Relaxed point defects in GaN (P63mc)

Each is one defect in a periodic cell, named by the atoms that it adds and removes. Nearby atoms may have rearranged, and its site needn't be the most stable one. Unless it was free, the lattice is the bulk crystal's, which may come from another functional.

One interstitial Cu atom (CuGa36N36, charge +1), relaxed in r2SCAN:
73
Lattice="9.5494 0 0 4.7747 8.27 0 0 0 10.3669" pbc="T T T"
Ga 3.193 1.854 0.013
Ga 6.365 1.854 0.013
Ga 4.779 4.603 0.012
Ga 7.958 4.608 0.016
Ga 11.149 4.608 0.016
Ga 9.554 7.367 0.017
Cu 9.55 0.014 1.351
N 3.203 1.858 1.966
N 6.343 1.86 1.965
N 9.547 1.901 1.984
N 4.775 4.576 1.964
N 7.956 4.603 1.967
N 11.144 4.603 1.966
N 6.408 7.331 1.984
N 12.691 7.335 1.986
N 9.55 7.361 1.967
Ga 4.773 0.925 2.616
Ga 3.181 3.685 2.616
Ga 6.369 3.686 2.616
Ga 9.55 3.722 2.624
Ga 7.987 6.424 2.624
Ga 11.114 6.425 2.624
Ga 1.684 0.981 2.696
Ga 7.863 0.983 2.696
Ga 4.775 6.331 2.696
N 1.604 0.937 4.603
N 4.779 0.933 4.562
N 7.956 0.939 4.603
N 3.19 3.688 4.562
N 6.37 3.689 4.563
N 9.554 3.694 4.565
N 4.78 6.437 4.602
N 7.966 6.444 4.565
N 11.145 6.444 4.565
Ga 3.204 1.861 5.223
Ga 6.354 1.861 5.223
Ga 9.555 1.864 5.212
Ga 4.78 4.59 5.225
Ga 7.959 4.606 5.202
Ga 11.15 4.606 5.202
Ga 6.381 7.359 5.211
Ga 9.555 7.368 5.202
Ga 12.729 7.361 5.211
N 7.952 4.601 7.146
N 11.147 4.601 7.146
N 9.55 7.366 7.146
N 3.191 1.851 7.162
N 6.358 1.852 7.162
N 9.549 1.853 7.157
N 4.775 4.595 7.164
N 6.369 7.359 7.157
N 12.73 7.36 7.157
Ga 1.596 0.933 7.77
Ga 4.775 0.927 7.802
Ga 7.952 0.933 7.771
Ga 3.182 3.685 7.802
Ga 6.367 3.685 7.802
Ga 9.549 3.699 7.767
Ga 4.775 6.437 7.771
Ga 7.968 6.436 7.766
Ga 11.131 6.437 7.767
N 1.605 0.94 9.727
N 7.955 0.941 9.729
N 9.554 3.729 9.719
N 4.78 6.436 9.729
N 7.993 6.428 9.719
N 11.117 6.43 9.719
N 4.779 0.929 9.752
N 3.185 3.69 9.752
N 6.373 3.69 9.752
Ga 9.555 1.928 10.299
Ga 6.434 7.332 10.298
Ga 12.675 7.331 10.297

One interstitial Cu atom (CuGa36N36, charge +2, atomic moments summing to 0.9 μB), loosely relaxed in r2SCAN:
73
Lattice="9.5494 0 0 4.7747 8.27 0 0 0 10.3669" pbc="T T T"
Ga 3.193 1.853 0.009
Ga 6.362 1.855 0.009
Ga 4.779 4.596 0.009
Ga 7.957 4.606 0.01
Ga 11.152 4.606 0.009
Ga 9.555 7.369 0.009
Cu 9.554 0.017 1.34
N 3.202 1.857 1.965
N 6.342 1.861 1.964
N 9.546 1.882 1.969
N 4.775 4.574 1.963
N 7.953 4.602 1.962
N 11.146 4.601 1.963
N 6.39 7.343 1.97
N 9.551 7.365 1.963
N 12.721 7.353 1.973
Ga 4.771 0.928 2.622
Ga 3.182 3.681 2.623
Ga 6.366 3.684 2.623
Ga 9.54 3.721 2.625
Ga 7.982 6.416 2.625
Ga 11.106 6.419 2.627
Ga 1.694 0.988 2.716
Ga 7.84 0.988 2.718
Ga 4.769 6.309 2.717
N 1.604 0.938 4.609
N 4.78 0.936 4.562
N 7.955 0.941 4.609
N 3.192 3.689 4.563
N 6.37 3.69 4.564
N 9.556 3.693 4.559
N 4.782 6.437 4.609
N 7.966 6.448 4.558
N 11.151 6.449 4.556
Ga 3.208 1.864 5.233
Ga 6.352 1.866 5.233
Ga 9.557 1.868 5.222
Ga 4.781 4.588 5.236
Ga 7.959 4.608 5.201
Ga 11.155 4.606 5.202
Ga 6.385 7.363 5.223
Ga 9.557 7.375 5.202
Ga 12.733 7.364 5.224
N 7.953 4.602 7.141
N 11.148 4.602 7.141
N 9.552 7.367 7.141
N 3.188 1.85 7.168
N 6.359 1.852 7.168
N 9.549 1.854 7.164
N 4.775 4.595 7.169
N 6.37 7.359 7.164
N 12.731 7.361 7.163
Ga 1.595 0.932 7.773
Ga 4.773 0.926 7.802
Ga 7.95 0.934 7.773
Ga 3.181 3.685 7.802
Ga 6.369 3.686 7.802
Ga 9.549 3.704 7.761
Ga 4.775 6.434 7.773
Ga 7.972 6.433 7.761
Ga 11.128 6.434 7.763
N 1.597 0.934 9.738
N 7.957 0.939 9.738
N 9.554 3.738 9.714
N 4.781 6.436 9.738
N 8.002 6.423 9.714
N 11.114 6.426 9.717
N 4.778 0.928 9.752
N 3.185 3.688 9.752
N 6.374 3.689 9.752
Ga 9.552 1.941 10.269
Ga 6.444 7.32 10.269
Ga 12.669 7.325 10.27

One interstitial F atom (FGa36N36, charge -1), loosely relaxed in r2SCAN:
73
Lattice="9.5494 0 0 4.7747 8.27 0 0 0 10.3669" pbc="T T T"
N 3.189 1.837 1.941
N 6.363 1.835 1.94
N 9.55 1.901 1.871
N 4.775 4.589 1.941
N 7.958 4.59 1.937
N 11.142 4.59 1.936
N 6.427 7.314 1.87
N 9.55 7.348 1.936
N 12.676 7.315 1.872
Ga 1.577 0.907 2.58
Ga 4.776 0.919 2.581
Ga 7.974 0.907 2.584
Ga 3.187 3.671 2.58
Ga 6.363 3.671 2.579
Ga 9.55 3.677 2.565
Ga 4.776 6.449 2.584
Ga 7.964 6.426 2.566
Ga 11.137 6.426 2.564
F 4.779 8.266 3.377
N 4.779 0.925 4.534
N 3.193 3.673 4.534
N 6.366 3.673 4.534
N 9.554 3.676 4.523
N 7.962 6.433 4.524
N 11.144 6.432 4.522
N 1.682 0.97 4.596
N 7.876 0.971 4.598
N 4.78 6.329 4.601
Ga 9.554 1.822 5.152
Ga 3.22 1.857 5.204
Ga 6.338 1.857 5.204
Ga 4.779 4.556 5.205
Ga 7.957 4.592 5.153
Ga 11.151 4.592 5.154
Ga 6.355 7.361 5.151
Ga 9.554 7.358 5.154
Ga 12.751 7.359 5.152
N 9.549 1.834 7.119
N 7.953 4.588 7.109
N 11.145 4.587 7.11
N 6.367 7.346 7.119
N 12.73 7.345 7.12
N 9.549 7.353 7.11
N 3.198 1.842 7.154
N 6.35 1.843 7.153
N 4.775 4.571 7.155
Ga 1.594 0.916 7.748
Ga 7.953 0.916 7.747
Ga 9.548 3.674 7.745
Ga 4.773 6.424 7.747
Ga 7.96 6.426 7.744
Ga 11.137 6.426 7.744
Ga 4.774 0.912 7.784
Ga 3.179 3.673 7.784
Ga 6.369 3.673 7.785
N 1.601 0.921 9.697
N 4.78 0.916 9.729
N 7.959 0.921 9.697
N 3.185 3.678 9.729
N 6.374 3.678 9.729
N 9.554 3.69 9.689
N 4.78 6.429 9.697
N 7.976 6.425 9.688
N 11.134 6.425 9.689
Ga 9.554 1.85 10.326
Ga 6.382 7.345 10.326
Ga 12.728 7.346 10.326
Ga 3.184 1.836 10.364
Ga 6.376 1.836 10.364
Ga 4.78 4.601 10.364
Ga 7.967 4.597 10.356
Ga 11.142 4.597 10.355
Ga 9.555 7.347 10.355

One interstitial F atom (FGa36N36, charge +1), loosely relaxed in r2SCAN:
73
Lattice="9.5494 0 0 4.7747 8.27 0 0 0 10.3669" pbc="T T T"
Ga 6.387 1.832 0.006
Ga 4.801 4.596 0.01
Ga 7.991 4.588 0.001
Ga 9.563 7.352 -0.001
F 8.499 1.965 1.846
N 10.094 2.106 1.763
N 3.131 1.863 1.927
N 11.224 4.669 1.927
N 6.366 7.328 1.945
N 6.193 1.82 1.968
N 4.802 4.597 1.961
N 7.994 4.571 1.961
N 9.533 7.341 1.959
N 12.733 7.342 1.956
Ga 4.651 0.897 2.609
Ga 3.212 3.694 2.591
Ga 6.376 3.661 2.602
Ga 9.66 3.84 2.621
Ga 4.775 6.422 2.606
Ga 7.953 6.402 2.59
Ga 11.13 6.429 2.597
Ga 1.666 0.826 2.652
Ga 7.502 0.681 2.794
N 3.196 3.672 4.538
N 9.57 3.673 4.539
N 7.965 6.42 4.537
N 11.149 6.437 4.549
N 1.592 0.897 4.564
N 4.764 0.909 4.553
N 7.926 0.897 4.608
N 6.378 3.664 4.55
N 4.777 6.426 4.551
Ga 3.187 1.845 5.194
Ga 9.549 1.834 5.171
Ga 6.332 1.854 5.239
Ga 4.789 4.588 5.194
Ga 7.963 4.588 5.187
Ga 11.168 4.597 5.196
Ga 6.375 7.319 5.199
Ga 9.548 7.341 5.196
Ga 12.746 7.313 5.244
N 3.203 1.839 7.128
N 9.564 1.834 7.122
N 4.792 4.587 7.143
N 7.963 4.586 7.129
N 11.164 4.6 7.134
N 6.379 7.324 7.132
N 9.558 7.343 7.139
N 6.372 1.833 7.168
N 12.749 7.343 7.17
Ga 1.622 0.895 7.719
Ga 9.564 3.69 7.741
Ga 4.78 0.907 7.783
Ga 7.972 0.918 7.777
Ga 3.201 3.673 7.775
Ga 6.379 3.672 7.797
Ga 4.791 6.419 7.793
Ga 7.973 6.418 7.78
Ga 11.148 6.434 7.788
N 1.673 0.882 9.656
N 4.806 0.914 9.728
N 8.021 0.952 9.743
N 3.212 3.681 9.726
N 9.59 3.72 9.684
N 4.794 6.434 9.743
N 7.982 6.421 9.731
N 11.17 6.465 9.732
N 6.395 3.673 9.751
Ga 9.681 1.872 10.173
Ga 3.216 1.84 10.335
Ga 11.183 4.625 10.344
Ga 6.393 7.342 10.35
Ga 12.764 7.378 10.36

One interstitial Ag atom (AgGa36N36, charge +1), loosely relaxed in r2SCAN:
73
Lattice="9.5494 0 0 4.7747 8.27 0 0 0 10.3669" pbc="T T T"
Ga 4.78 4.561 0.002
Ga 9.556 7.337 0.003
Ag 9.562 0.835 0.926
N 3.181 1.814 1.947
N 6.373 1.814 1.947
N 4.777 4.569 1.942
N 7.971 4.567 1.94
N 11.132 4.567 1.935
N 9.552 7.332 1.944
N 6.383 7.333 1.959
N 12.723 7.335 1.954
Ga 4.778 0.9 2.573
Ga 3.182 3.657 2.575
Ga 6.37 3.657 2.576
Ga 4.777 6.397 2.589
Ga 7.976 6.403 2.578
Ga 11.13 6.404 2.577
N 9.552 1.846 2.73
Ga 9.552 3.721 2.674
Ga 1.715 0.883 2.785
Ga 7.843 0.885 2.781
N 4.782 0.901 4.52
N 3.195 3.661 4.521
N 6.365 3.662 4.522
N 4.782 6.412 4.532
N 7.97 6.425 4.518
N 11.144 6.427 4.518
N 1.67 0.867 4.715
N 7.894 0.869 4.712
N 9.556 3.75 4.656
Ga 9.556 1.84 4.99
Ga 3.245 1.848 5.2
Ga 6.318 1.849 5.199
Ga 4.78 4.577 5.173
Ga 7.924 4.611 5.162
Ga 11.187 4.611 5.163
Ga 6.381 7.28 5.191
Ga 9.557 7.341 5.169
Ga 12.734 7.282 5.192
N 3.231 1.845 7.13
N 6.32 1.847 7.129
N 4.776 4.568 7.127
N 7.899 4.614 7.097
N 11.2 4.611 7.098
N 6.365 7.276 7.123
N 9.552 7.339 7.129
N 12.74 7.277 7.124
N 9.549 1.844 7.214
Ga 1.682 0.843 7.585
Ga 7.869 0.845 7.588
Ga 9.549 3.82 7.56
Ga 4.776 0.9 7.804
Ga 3.195 3.664 7.784
Ga 6.356 3.665 7.784
Ga 4.777 6.388 7.776
Ga 7.966 6.418 7.776
Ga 11.138 6.417 7.777
Ga 9.556 1.956 9.298
N 1.657 0.874 9.576
N 7.907 0.879 9.578
N 9.553 3.797 9.566
N 4.781 0.902 9.746
N 3.182 3.656 9.731
N 6.378 3.655 9.731
N 4.781 6.397 9.724
N 7.983 6.405 9.718
N 11.13 6.407 9.719
Ga 6.407 7.293 10.322
Ga 12.705 7.295 10.32
Ga 3.177 1.817 10.356
Ga 6.384 1.817 10.357
Ga 7.969 4.569 10.357
Ga 11.139 4.57 10.354

One interstitial Ag atom (AgGa36N36, charge +3), relaxed in r2SCAN:
73
Lattice="9.5494 0 0 4.7747 8.27 0 0 0 10.3669" pbc="T T T"
Ga 6.379 1.834 0
Ag 9.565 0.664 0.917
N 3.188 1.825 1.946
N 4.775 4.574 1.931
N 7.956 4.588 1.939
N 11.134 4.58 1.936
N 9.551 7.342 1.936
N 6.366 7.352 1.946
N 6.382 1.824 1.952
N 12.721 7.348 1.961
Ga 4.784 0.904 2.578
N 9.542 1.862 2.575
Ga 3.188 3.668 2.575
Ga 6.362 3.664 2.579
Ga 9.55 3.749 2.645
Ga 4.767 6.383 2.599
Ga 7.979 6.424 2.581
Ga 11.124 6.413 2.584
Ga 1.731 0.911 2.775
Ga 7.831 0.892 2.803
N 4.777 0.905 4.522
N 3.193 3.663 4.516
N 6.358 3.663 4.522
N 4.775 6.414 4.532
N 7.964 6.431 4.516
N 11.138 6.424 4.519
N 9.549 3.697 4.619
N 1.625 0.895 4.687
N 7.918 0.887 4.715
Ga 7.923 4.609 5.15
Ga 11.187 4.606 5.149
Ga 9.544 1.839 5.175
Ga 3.245 1.859 5.192
Ga 6.321 1.853 5.207
Ga 4.779 4.582 5.177
Ga 6.371 7.288 5.181
Ga 9.554 7.346 5.172
Ga 12.729 7.288 5.198
N 3.23 1.84 7.117
N 6.331 1.841 7.142
N 4.772 4.569 7.126
N 7.908 4.602 7.086
N 11.186 4.602 7.083
N 6.367 7.281 7.113
N 9.552 7.339 7.123
N 12.737 7.286 7.132
N 9.557 1.84 7.238
Ga 1.703 0.833 7.614
Ga 7.874 0.843 7.626
Ga 9.549 3.825 7.602
Ga 4.782 0.894 7.795
Ga 3.192 3.661 7.771
Ga 6.356 3.664 7.778
Ga 4.779 6.39 7.767
Ga 7.973 6.412 7.755
Ga 11.134 6.413 7.761
Ga 9.589 1.955 9.349
N 1.669 0.865 9.589
N 7.923 0.893 9.636
N 9.553 3.784 9.596
N 4.787 0.906 9.738
N 3.176 3.655 9.719
N 6.377 3.661 9.724
N 4.781 6.406 9.72
N 8.001 6.391 9.698
N 11.117 6.399 9.706
Ga 6.44 7.261 10.295
Ga 12.676 7.264 10.313
Ga 3.194 1.826 10.359
Ga 4.78 4.565 10.357
Ga 7.965 4.569 10.357
Ga 11.146 4.575 10.358
Ga 9.557 7.343 10.364

One interstitial Ag atom (AgGa36N36, charge +2, atomic moments summing to 0.8 μB), loosely relaxed in r2SCAN:
73
Lattice="9.5494 0 0 4.7747 8.27 0 0 0 10.3669" pbc="T T T"
Ag 9.568 0.651 0.915
N 3.179 1.823 1.945
N 6.376 1.825 1.948
N 4.775 4.571 1.933
N 7.962 4.582 1.94
N 11.138 4.58 1.937
N 9.552 7.341 1.937
N 6.377 7.343 1.954
N 12.728 7.346 1.956
Ga 4.778 0.905 2.572
N 9.547 1.872 2.58
Ga 3.187 3.666 2.576
Ga 6.364 3.666 2.578
Ga 4.776 6.382 2.597
Ga 7.979 6.418 2.58
Ga 11.127 6.417 2.58
Ga 9.551 3.764 2.662
Ga 1.729 0.898 2.782
Ga 7.83 0.897 2.784
N 4.78 0.906 4.518
N 3.195 3.664 4.518
N 6.364 3.665 4.52
N 4.78 6.414 4.532
N 7.969 6.43 4.519
N 11.144 6.429 4.519
N 9.553 3.702 4.63
N 1.628 0.893 4.694
N 7.929 0.893 4.699
Ga 9.552 1.844 5.182
Ga 3.241 1.854 5.196
Ga 6.32 1.854 5.198
Ga 4.779 4.578 5.175
Ga 7.924 4.607 5.155
Ga 11.185 4.606 5.155
Ga 6.375 7.287 5.185
Ga 9.556 7.346 5.168
Ga 12.736 7.29 5.189
N 3.226 1.843 7.123
N 6.327 1.845 7.128
N 4.775 4.57 7.126
N 7.91 4.607 7.09
N 11.188 4.604 7.09
N 6.367 7.286 7.117
N 9.553 7.342 7.122
N 12.738 7.288 7.123
N 9.551 1.842 7.245
Ga 1.697 0.84 7.618
Ga 7.86 0.843 7.624
Ga 9.549 3.829 7.607
Ga 4.778 0.901 7.795
Ga 3.193 3.666 7.775
Ga 6.357 3.667 7.777
Ga 4.777 6.391 7.766
Ga 7.972 6.417 7.758
Ga 11.134 6.416 7.76
Ga 9.562 1.946 9.35
N 1.662 0.872 9.598
N 7.91 0.882 9.613
N 9.553 3.778 9.601
N 4.783 0.904 9.739
N 3.18 3.657 9.724
N 6.379 3.658 9.724
N 4.782 6.401 9.719
N 8 6.391 9.701
N 11.118 6.396 9.705
Ga 6.437 7.257 10.298
Ga 12.678 7.265 10.307
Ga 3.189 1.824 10.355
Ga 6.374 1.827 10.359
Ga 4.779 4.559 10.359
Ga 7.964 4.567 10.358
Ga 11.145 4.57 10.357
Ga 9.557 7.341 10.363

One interstitial O atom (Ga36N36O, charge -2), loosely relaxed in r2SCAN:
73
Lattice="9.5494 0 0 4.7747 8.27 0 0 0 10.3669" pbc="T T T"
Ga 7.971 4.6 0.01
Ga 11.14 4.599 0.01
Ga 9.554 7.346 0.01
Ga 6.282 7.404 0.05
Ga 12.823 7.401 0.042
Ga 9.555 1.732 0.052
O 4.773 8.264 0.861
N 3.186 1.836 1.94
N 6.376 1.832 1.941
N 4.777 4.602 1.941
N 7.968 4.596 1.967
N 11.135 4.595 1.965
N 9.551 7.341 1.964
N 9.557 1.994 2.076
N 6.511 7.273 2.073
N 12.592 7.268 2.069
Ga 1.551 0.89 2.537
Ga 8.018 0.883 2.526
Ga 4.777 6.502 2.523
Ga 4.78 0.907 2.57
Ga 3.178 3.681 2.57
Ga 6.377 3.679 2.57
Ga 9.552 3.738 2.655
Ga 8.018 6.397 2.655
Ga 11.083 6.396 2.653
N 1.602 0.923 4.532
N 4.783 0.908 4.53
N 7.967 0.92 4.525
N 3.179 3.685 4.529
N 6.383 3.684 4.529
N 4.782 6.438 4.523
N 9.556 3.71 4.606
N 7.993 6.416 4.605
N 11.12 6.418 4.603
Ga 3.193 1.841 5.147
Ga 6.376 1.839 5.143
Ga 4.781 4.6 5.142
Ga 6.377 7.352 5.149
Ga 12.736 7.352 5.147
Ga 9.557 1.843 5.15
Ga 7.961 4.594 5.237
Ga 11.15 4.595 5.235
Ga 9.556 7.356 5.234
N 3.202 1.845 7.091
N 6.35 1.846 7.088
N 9.551 1.839 7.103
N 4.776 4.572 7.087
N 6.372 7.346 7.101
N 12.728 7.345 7.099
N 7.958 4.59 7.177
N 11.144 4.59 7.176
N 9.55 7.351 7.175
Ga 1.605 0.923 7.735
Ga 7.945 0.923 7.73
Ga 4.775 6.415 7.729
Ga 4.777 0.927 7.778
Ga 3.194 3.668 7.778
Ga 6.359 3.668 7.779
Ga 9.551 3.652 7.818
Ga 7.941 6.44 7.816
Ga 11.157 6.439 7.814
N 1.683 0.968 9.627
N 7.877 0.969 9.62
N 4.78 6.333 9.618
N 4.782 0.92 9.725
N 3.19 3.678 9.726
N 6.373 3.678 9.726
N 9.556 3.651 9.756
N 7.945 6.446 9.754
N 11.161 6.442 9.752
Ga 3.196 1.843 10.348
Ga 6.368 1.842 10.348
Ga 4.781 4.591 10.349

One interstitial O atom (Ga36N36O), loosely relaxed in r2SCAN:
73
Lattice="9.5494 0 0 4.7747 8.27 0 0 0 10.3669" pbc="T T T"
Ga 3.194 1.846 0.006
Ga 6.407 1.827 0.007
Ga 4.793 4.604 0.014
Ga 7.983 4.586 0.012
Ga 11.153 4.6 0.006
Ga 6.374 7.371 0.01
Ga 9.56 7.358 0.011
Ga 12.744 7.389 0.004
O 8.99 1.564 1.238
N 3.198 1.844 1.958
N 6.346 1.83 1.971
N 4.791 4.602 1.961
N 7.98 4.588 1.968
N 11.157 4.606 1.958
N 9.548 7.349 1.962
N 12.724 7.341 1.969
N 6.373 7.369 1.965
N 9.653 1.9 2.485
Ga 4.77 0.918 2.594
Ga 3.197 3.682 2.595
Ga 6.377 3.67 2.591
Ga 4.778 6.441 2.592
Ga 7.96 6.431 2.595
Ga 11.141 6.432 2.592
Ga 1.691 0.89 2.693
Ga 7.87 0.868 2.687
Ga 9.579 3.779 2.702
N 4.774 0.918 4.543
N 3.199 3.685 4.548
N 6.376 3.685 4.542
N 4.787 6.438 4.543
N 7.964 6.438 4.548
N 11.141 6.436 4.542
N 1.636 0.913 4.636
N 7.927 0.904 4.633
N 9.565 3.724 4.643
Ga 9.554 1.844 5.16
Ga 3.216 1.857 5.21
Ga 6.34 1.857 5.191
Ga 4.79 4.604 5.193
Ga 7.948 4.614 5.206
Ga 11.175 4.618 5.21
Ga 6.377 7.338 5.205
Ga 12.736 7.322 5.191
Ga 9.555 7.356 5.194
N 9.552 1.838 7.149
N 3.207 1.853 7.148
N 6.331 1.859 7.12
N 4.783 4.597 7.149
N 7.941 4.608 7.147
N 11.17 4.608 7.148
N 6.372 7.329 7.146
N 12.737 7.307 7.119
N 9.553 7.351 7.152
Ga 7.908 0.889 7.647
Ga 1.631 0.902 7.711
Ga 9.556 3.718 7.708
Ga 4.78 0.92 7.804
Ga 3.196 3.682 7.798
Ga 6.366 3.674 7.798
Ga 4.777 6.43 7.797
Ga 7.962 6.432 7.806
Ga 11.147 6.435 7.805
N 7.886 0.875 9.553
N 1.642 0.911 9.67
N 4.784 0.927 9.75
N 3.2 3.685 9.747
N 6.385 3.676 9.749
N 9.571 3.724 9.663
N 4.786 6.446 9.747
N 7.966 6.434 9.753
N 11.152 6.437 9.751
Ga 9.537 1.83 9.893

One interstitial O atom (Ga36N36O, charge +2, atomic moments summing to 1.6 μB), loosely relaxed in r2SCAN:
73
Lattice="9.5494 0 0 4.7747 8.27 0 0 0 10.3669" pbc="T T T"
O 9.998 1.461 1.477
N 3.232 1.824 1.921
N 6.331 1.839 1.935
N 4.766 4.589 1.943
N 7.938 4.599 1.933
N 11.146 4.567 1.94
N 6.404 7.28 1.923
N 9.569 7.328 1.944
N 12.744 7.348 1.949
N 9.149 2.053 2.299
Ga 1.865 0.742 2.639
Ga 4.785 0.893 2.583
Ga 3.194 3.657 2.584
Ga 6.349 3.676 2.586
Ga 4.785 6.416 2.583
Ga 7.982 6.406 2.586
Ga 11.159 6.409 2.583
Ga 7.722 0.806 2.718
Ga 9.536 3.907 2.705
N 1.594 0.91 4.519
N 4.781 0.905 4.528
N 3.192 3.668 4.528
N 6.373 3.669 4.534
N 4.782 6.42 4.528
N 7.973 6.426 4.528
N 11.154 6.42 4.531
N 7.928 0.891 4.615
N 9.557 3.706 4.606
Ga 3.207 1.845 5.173
Ga 9.548 1.836 5.17
Ga 6.341 1.851 5.209
Ga 4.783 4.586 5.181
Ga 7.939 4.602 5.208
Ga 11.182 4.6 5.206
Ga 6.371 7.318 5.171
Ga 9.566 7.339 5.184
Ga 12.748 7.306 5.206
N 3.213 1.825 7.102
N 6.361 1.832 7.137
N 9.566 1.814 7.134
N 4.783 4.576 7.128
N 7.954 4.579 7.139
N 11.166 4.584 7.137
N 6.381 7.306 7.1
N 9.567 7.33 7.129
N 12.745 7.315 7.137
Ga 1.646 0.867 7.68
Ga 7.937 0.884 7.719
Ga 9.559 3.685 7.722
Ga 4.782 0.892 7.772
Ga 3.199 3.653 7.771
Ga 6.365 3.663 7.784
Ga 4.787 6.405 7.773
Ga 7.973 6.412 7.77
Ga 11.15 6.413 7.788
N 1.687 0.856 9.613
N 4.809 0.896 9.717
N 7.968 0.901 9.685
N 3.204 3.655 9.72
N 6.382 3.664 9.73
N 9.572 3.668 9.692
N 4.798 6.422 9.723
N 7.995 6.403 9.714
N 11.172 6.414 9.735
Ga 9.621 1.792 9.941
Ga 3.219 1.817 10.328
Ga 6.391 1.828 10.345
Ga 7.977 4.571 10.347
Ga 11.165 4.572 10.347
Ga 6.403 7.321 10.33
Ga 4.791 4.584 10.363
Ga 9.577 7.332 10.354
Ga 12.763 7.346 10.355

One interstitial O atom (Ga36N36O, charge -1, atomic moments summing to 0.9 μB), loosely relaxed in r2SCAN:
73
Lattice="9.5494 0 0 4.7747 8.27 0 0 0 10.3669" pbc="T T T"
Ga 6.39 1.826 0
Ga 7.975 4.586 0.002
Ga 11.143 4.59 0.007
Ga 9.56 7.347 0.003
Ga 12.802 7.329 0.038
Ga 9.6 1.757 0.061
O 4.853 8.172 0.898
N 3.185 1.855 1.942
N 4.771 4.621 1.936
N 6.363 1.847 1.952
N 7.95 4.613 1.958
N 11.123 4.603 1.962
N 6.446 7.342 2.049
N 12.575 7.306 2.045
N 9.523 7.357 1.957
N 9.537 1.97 2.055
Ga 4.735 6.493 2.549
Ga 4.772 0.923 2.58
Ga 7.974 0.91 2.574
Ga 1.569 0.956 2.587
Ga 3.174 3.699 2.573
Ga 6.362 3.69 2.577
Ga 9.538 3.735 2.645
Ga 7.995 6.413 2.624
Ga 11.064 6.409 2.645
N 4.783 0.92 4.535
N 7.961 0.925 4.545
N 3.177 3.69 4.527
N 6.376 3.682 4.532
N 4.77 6.445 4.529
N 1.599 0.939 4.55
N 9.548 3.708 4.592
N 7.966 6.433 4.567
N 11.114 6.424 4.59
Ga 4.777 4.6 5.145
Ga 6.374 1.843 5.173
Ga 3.197 1.853 5.161
Ga 9.548 1.851 5.173
Ga 7.953 4.602 5.214
Ga 11.145 4.597 5.221
Ga 6.363 7.364 5.156
Ga 9.545 7.363 5.213
Ga 12.723 7.356 5.163
N 3.21 1.844 7.101
N 6.376 1.83 7.123
N 9.552 1.837 7.122
N 4.783 4.562 7.086
N 6.372 7.346 7.106
N 12.729 7.343 7.113
N 7.961 4.589 7.157
N 11.146 4.586 7.164
N 9.55 7.35 7.156
Ga 1.613 0.927 7.73
Ga 4.775 6.402 7.714
Ga 4.784 0.92 7.778
Ga 7.97 0.906 7.768
Ga 3.196 3.669 7.776
Ga 6.367 3.664 7.774
Ga 9.554 3.658 7.808
Ga 7.951 6.433 7.787
Ga 11.151 6.431 7.797
N 1.689 0.957 9.635
N 4.787 6.323 9.609
N 4.803 0.916 9.727
N 7.947 0.919 9.699
N 3.192 3.673 9.725
N 6.388 3.656 9.724
N 7.965 6.429 9.734
N 11.155 6.43 9.741
N 9.562 3.647 9.751
Ga 3.214 1.842 10.349
Ga 4.791 4.573 10.343
Ga 6.331 7.371 10.318

One interstitial O atom (Ga36N36O, charge +1, atomic moments summing to 0.8 μB), loosely relaxed in r2SCAN:
73
Lattice="9.5494 0 0 4.7747 8.27 0 0 0 10.3669" pbc="T T T"
Ga 3.182 1.844 0
Ga 4.782 4.599 0.008
Ga 7.963 4.588 0.004
Ga 11.145 4.592 0
Ga 6.362 7.359 0.004
Ga 9.55 7.352 0.003
O 9.039 1.555 1.468
N 6.314 1.842 1.939
N 12.713 7.303 1.939
N 3.227 1.853 1.953
N 4.795 4.605 1.957
N 7.97 4.587 1.963
N 11.178 4.624 1.952
N 9.543 7.346 1.959
N 6.366 7.363 1.963
N 9.955 2.073 2.315
Ga 7.706 0.774 2.64
Ga 4.764 0.912 2.596
Ga 3.207 3.689 2.598
Ga 6.37 3.674 2.597
Ga 4.777 6.434 2.598
Ga 7.953 6.428 2.596
Ga 11.131 6.426 2.596
Ga 1.806 0.834 2.717
Ga 9.585 3.904 2.721
N 4.791 0.921 4.543
N 7.978 0.932 4.527
N 3.196 3.684 4.548
N 6.379 3.686 4.542
N 4.789 6.439 4.542
N 7.967 6.439 4.546
N 11.151 6.447 4.543
N 1.641 0.907 4.63
N 9.563 3.727 4.633
Ga 3.226 1.86 5.217
Ga 6.365 1.86 5.182
Ga 9.579 1.856 5.177
Ga 4.786 4.602 5.192
Ga 7.944 4.618 5.218
Ga 11.182 4.623 5.219
Ga 6.379 7.33 5.217
Ga 12.75 7.341 5.182
Ga 9.556 7.356 5.194
N 6.345 1.848 7.113
N 9.543 1.833 7.149
N 4.774 4.593 7.143
N 9.544 7.347 7.143
N 12.731 7.326 7.113
N 3.195 1.848 7.152
N 7.943 4.603 7.154
N 11.157 4.599 7.153
N 6.368 7.333 7.154
Ga 1.617 0.903 7.734
Ga 7.911 0.891 7.69
Ga 9.549 3.705 7.734
Ga 4.774 0.914 7.784
Ga 3.19 3.679 7.798
Ga 6.36 3.675 7.786
Ga 4.772 6.426 7.785
Ga 7.958 6.432 7.806
Ga 11.136 6.434 7.784
N 7.882 0.875 9.62
N 1.601 0.916 9.706
N 4.762 0.916 9.73
N 3.189 3.68 9.746
N 6.372 3.675 9.737
N 9.551 3.686 9.705
N 4.776 6.438 9.736
N 11.132 6.424 9.73
N 7.955 6.431 9.753
Ga 9.497 1.808 9.977
Ga 6.354 1.835 10.346
Ga 12.724 7.343 10.346
